Relaxed structures from a DFT study of an interstitial N2 molecule in amorphous In-Ga-Zn oxide (In:Ga:Zn = 4:1:1)

They can include metastable forms and reference structures, such as a clean host or a free molecule. Learned potentials proposed many of the starting structures, and made any amorphous part.

A periodic cell (Ga12In48N2O102Zn12), relaxed in r2SCAN:
176
Lattice="13.1748 0 0 0 13.1748 0 0 0 13.1748" pbc="T T T"
In 1.13 4.025 0.08
O 1.907 10.642 0.127
In 8.91 4.787 0.222
O 10.283 3.103 0.508
Ga 1.376 6.909 0.516
Ga 11.359 10.082 0.494
O 2.046 2.047 0.599
In 4.553 4.717 0.619
O 12.654 8.71 0.585
In 5.58 12.423 0.677
O 9.603 9.856 0.752
Zn 9.693 1.21 0.929
O 2.497 5.395 0.98
O 9.919 6.65 1.023
Zn 0.677 11.941 1.042
Ga 6.691 2.255 1.219
O 3.906 8.476 1.316
Ga 3.034 10.09 1.549
O 7.477 8.201 1.633
O 7.4 11.909 1.838
O 12.267 10.912 1.89
O 5.474 3.437 2.005
O 4.438 11.176 2.025
In 11.556 2.811 2.143
O 0.244 3.579 2.106
O 8.321 1.975 2.239
O 8.14 4.931 2.248
O 1.355 7.648 2.162
O 5.737 0.808 2.338
O 11.124 0.831 2.295
O 4.841 6.096 2.296
N 12.23 6.396 2.33
Ga 0.185 9.147 2.387
In 8.458 10.248 2.484
In 1.401 1.901 2.629
In 5.583 8.135 2.569
O 0.762 13.095 2.674
In 8.806 6.867 2.811
O 1.639 10.322 2.779
N 12.296 5.622 3.1
In 2.914 6.651 3.094
In 7.934 0.197 3.242
In 6.254 4.849 3.33
In 11.637 12.321 3.347
O 3.171 2.468 3.483
Zn 8.923 3.561 3.462
O 6.506 9.747 3.618
Ga 4.592 1.309 3.68
O 9.567 11.899 3.67
O 9.32 8.728 3.776
O 12.576 8.604 3.966
In 5.327 11.421 3.951
O 10.753 3.249 4.091
O 6.796 6.888 4.141
In 1.682 11.988 4.222
O 3.781 12.834 4.285
O 9.841 6.02 4.444
O 4.083 7.958 4.356
O 1.88 5.596 4.542
O 0.628 2.554 4.71
O 7.614 4.049 4.816
O 6.788 12.628 4.793
In 2.8 3.764 5.038
In 12.501 4.149 4.999
O 4.728 4.733 4.981
In 11.004 7.576 5.05
O 12.746 11.545 4.995
In 7.599 8.694 5.102
O 5.337 1.988 5.199
O 8.739 1.047 5.41
O 2.168 10.417 5.573
Zn 9.064 12.143 5.576
In 0.254 9.531 5.666
O 1.76 0.253 5.827
In 5.215 6.613 5.755
Zn 8.569 5.579 5.903
Zn 6.068 3.674 5.984
O 12.322 5.918 6.039
O 8.11 10.485 6.056
O 4.831 11.006 6.125
In 3.69 9.145 6.172
In 6.748 0.921 6.35
Ga 0.57 1.544 6.312
In 9.935 2.479 6.271
O 11.44 8.982 6.472
O 12.096 0.722 6.634
O 8.809 7.687 6.572
O 5.917 8.532 6.567
In 3.553 12.678 6.579
In 1.447 6.127 6.693
O 11.846 3.22 6.822
O 1.713 4.021 6.761
O 6.734 5.712 7.013
O 0.853 8.036 7.006
O 3.574 7.002 7.05
O 10.203 11.712 7.149
In 12.249 11.943 7.211
O 9.372 4.313 7.276
In 9.592 9.616 7.373
In 6.485 10.778 7.449
O 6.56 2.754 7.633
O 4.983 0.557 7.663
O 0.271 10.409 7.868
O 7.411 12.734 7.862
In 11.62 4.987 7.971
In 7.229 7.629 8.075
O 9.784 1.357 8.208
O 0.883 1.712 8.218
O 3.315 9.331 8.32
O 2.541 12.14 8.305
In 12.405 8.348 8.415
Zn 4.734 2.346 8.489
In 7.584 4.357 8.567
O 7.792 9.597 8.649
Zn 9.207 12.514 8.615
In 11.881 1.642 8.656
O 0.549 5.603 8.667
Ga 1.939 10.442 8.74
Ga 3.895 7.651 8.829
O 11.046 6.705 8.879
O 3.397 3.514 8.987
In 1.344 3.642 8.976
O 10.811 9.551 9.029
Ga 6.069 0.007 9.288
O 5.624 11.393 9.339
O 8.053 6.269 9.433
O 5.635 7.788 9.549
O 12.433 12.891 9.462
O 12.157 3.524 9.565
In 1.355 13.149 9.609
Ga 9.079 1.777 9.857
O 3.099 6.497 9.931
O 5.937 4.468 10.109
O 5.175 1.389 10.232
O 0.259 8.298 10.224
O 7.659 0.698 10.324
O 8.42 3.389 10.284
O 9.561 11.89 10.441
In 9.784 6.505 10.511
O 1.672 10.989 10.526
In 1.11 6.456 10.631
In 3.839 4.629 10.675
In 6.205 9.961 10.746
O 10.661 1.489 10.793
In 9.904 9.835 10.79
In 6.431 6.343 10.945
O 1.979 1.316 10.986
O 1.714 4.462 11.152
In 6.518 2.668 11.349
O 7.992 9.049 11.318
In 11.399 12.7 11.444
In 11.298 3.327 11.554
O 4.349 9.582 11.573
Zn 3.821 1.357 11.805
O 10.472 8.016 11.784
In 0.627 9.592 11.836
Zn 3.289 11.192 11.81
O 10.541 5.167 11.886
O 11.755 10.596 11.919
In 8.118 12.653 12.029
O 4.419 3.238 12.227
O 8.04 6.312 12.181
O 4.768 6.186 12.255
O 1.96 7.85 12.253
O 6.583 11.388 12.262
Ga 0.952 1.258 12.512
Zn 3.935 7.978 12.497
O 12.897 2.641 12.572
O 3.913 12.804 12.611
O 13.172 12.908 12.642
O 0.039 5.938 12.841
O 6.742 0.995 12.986
O 9.902 12.923 12.978
O 7.213 3.596 13.081
Zn 11.513 6.85 13.059
In 8.643 8.124 13.084

A periodic cell (Ga12In48N2O102Zn12), relaxed in HSE06:
176
Lattice="13.1748 0 0 0 13.1748 0 0 0 13.1748" pbc="T T T"
In 1.138 4.021 0.064
O 1.903 10.641 0.124
In 8.919 4.798 0.22
O 10.304 3.114 0.521
Ga 1.375 6.893 0.508
Ga 11.363 10.081 0.507
O 2.05 2.044 0.575
In 4.541 4.737 0.616
O 12.647 8.707 0.609
In 5.586 12.435 0.677
O 9.612 9.841 0.772
Zn 9.722 1.218 0.932
O 2.496 5.384 0.95
O 9.915 6.652 1.015
Zn 0.667 11.945 1.044
Ga 6.699 2.259 1.214
O 3.921 8.499 1.331
Ga 3.04 10.108 1.545
O 7.482 8.206 1.629
O 12.265 10.915 1.9
O 7.373 11.893 1.878
O 5.497 3.475 1.975
O 4.437 11.199 2.023
In 11.574 2.808 2.134
O 0.264 3.535 2.081
O 1.368 7.642 2.147
O 8.32 1.956 2.242
O 8.143 4.953 2.242
O 5.73 0.829 2.332
O 11.164 0.827 2.293
O 4.831 6.115 2.291
N 12.252 6.348 2.357
Ga 0.196 9.136 2.392
In 8.451 10.242 2.482
In 1.428 1.889 2.602
In 5.598 8.138 2.565
O 0.813 13.094 2.68
In 8.818 6.877 2.804
O 1.641 10.317 2.769
N 12.389 5.602 3.135
In 2.934 6.707 3.098
In 7.924 0.194 3.237
In 6.257 4.875 3.313
In 11.622 12.312 3.346
Zn 8.908 3.559 3.444
O 3.164 2.453 3.502
O 6.5 9.741 3.619
Ga 4.586 1.291 3.69
O 9.561 11.923 3.679
O 9.301 8.735 3.769
In 5.344 11.422 3.936
O 10.747 3.276 4.022
O 12.59 8.594 3.975
O 6.793 6.894 4.136
In 1.691 11.965 4.221
O 3.798 12.812 4.291
O 9.845 6.051 4.445
O 4.103 7.979 4.357
O 1.934 5.648 4.543
O 0.63 2.576 4.754
O 7.61 4.072 4.799
O 6.791 12.632 4.785
In 2.792 3.802 5.003
In 12.412 4.084 5.034
O 4.737 4.741 4.961
In 11.018 7.575 5.047
O 12.739 11.538 4.983
In 7.59 8.692 5.1
O 5.338 1.972 5.197
O 8.708 1.073 5.445
O 2.158 10.378 5.556
Zn 9.035 12.148 5.587
In 0.248 9.519 5.677
O 1.793 0.225 5.812
In 5.205 6.614 5.75
Zn 6.068 3.666 5.949
Zn 8.549 5.606 5.9
O 12.328 5.865 6.046
O 8.102 10.475 6.056
O 4.836 11.007 6.134
In 3.707 9.153 6.168
Ga 0.609 1.504 6.302
In 6.72 0.907 6.35
In 9.802 2.512 6.368
O 11.423 8.975 6.464
O 8.782 7.689 6.571
O 5.911 8.532 6.562
In 3.567 12.665 6.587
O 12.147 0.699 6.66
In 1.439 6.132 6.671
O 11.732 3.204 6.842
O 1.798 4.065 6.766
O 6.701 5.733 7.021
O 3.568 7.026 7.034
O 0.795 8.011 7.015
O 10.192 11.704 7.16
In 12.228 11.923 7.178
O 9.296 4.336 7.295
In 9.578 9.607 7.365
In 6.488 10.766 7.455
O 6.547 2.765 7.611
O 4.979 0.545 7.676
O 7.406 12.718 7.835
O 0.252 10.415 7.861
In 11.654 4.979 7.993
In 7.214 7.631 8.074
O 9.792 1.352 8.239
O 0.899 1.738 8.199
O 3.287 9.328 8.306
O 2.518 12.142 8.293
In 12.385 8.336 8.426
Zn 4.757 2.343 8.502
In 11.889 1.645 8.632
In 7.528 4.378 8.569
O 7.791 9.586 8.631
Zn 9.192 12.505 8.638
O 0.557 5.582 8.665
Ga 1.923 10.446 8.732
Ga 3.895 7.656 8.813
In 1.385 3.655 8.938
O 11.056 6.677 8.891
O 3.41 3.484 9.036
O 10.78 9.504 9.024
Ga 6.094 -0.001 9.288
O 8.042 6.28 9.439
O 5.656 11.388 9.353
O 5.627 7.783 9.541
O 12.44 12.936 9.496
O 12.14 3.506 9.556
In 1.346 13.162 9.585
Ga 9.071 1.769 9.88
O 3.098 6.501 9.912
O 5.918 4.505 10.117
O 5.233 1.397 10.239
O 0.239 8.281 10.234
O 7.703 0.609 10.287
O 8.334 3.35 10.255
In 9.775 6.502 10.502
O 1.667 10.974 10.518
O 9.6 11.868 10.457
In 1.123 6.46 10.615
In 3.834 4.648 10.682
O 10.628 1.501 10.837
In 9.923 9.83 10.796
In 6.217 9.99 10.787
In 6.424 6.366 10.947
O 1.996 1.271 10.984
O 1.722 4.485 11.148
O 8.003 9.079 11.329
In 6.502 2.712 11.362
In 11.309 3.327 11.548
In 11.397 12.707 11.458
O 4.372 9.593 11.595
Zn 3.838 1.354 11.791
O 10.457 8.005 11.774
In 0.631 9.587 11.83
Zn 3.283 11.195 11.805
O 10.499 5.138 11.855
O 11.77 10.589 11.936
In 8.129 12.66 12.032
O 4.433 3.257 12.225
O 8.02 6.327 12.189
O 4.77 6.197 12.257
O 1.952 7.849 12.254
O 6.615 11.393 12.297
Ga 0.955 1.259 12.494
O 12.923 2.658 12.524
Zn 3.929 7.991 12.511
O 3.945 12.8 12.596
O 13.154 12.929 12.66
O 0.029 5.931 12.851
O 6.748 0.998 12.983
O 9.897 12.921 12.984
O 7.264 3.575 13.078
Zn 11.513 6.865 13.062
In 8.642 8.128 13.08
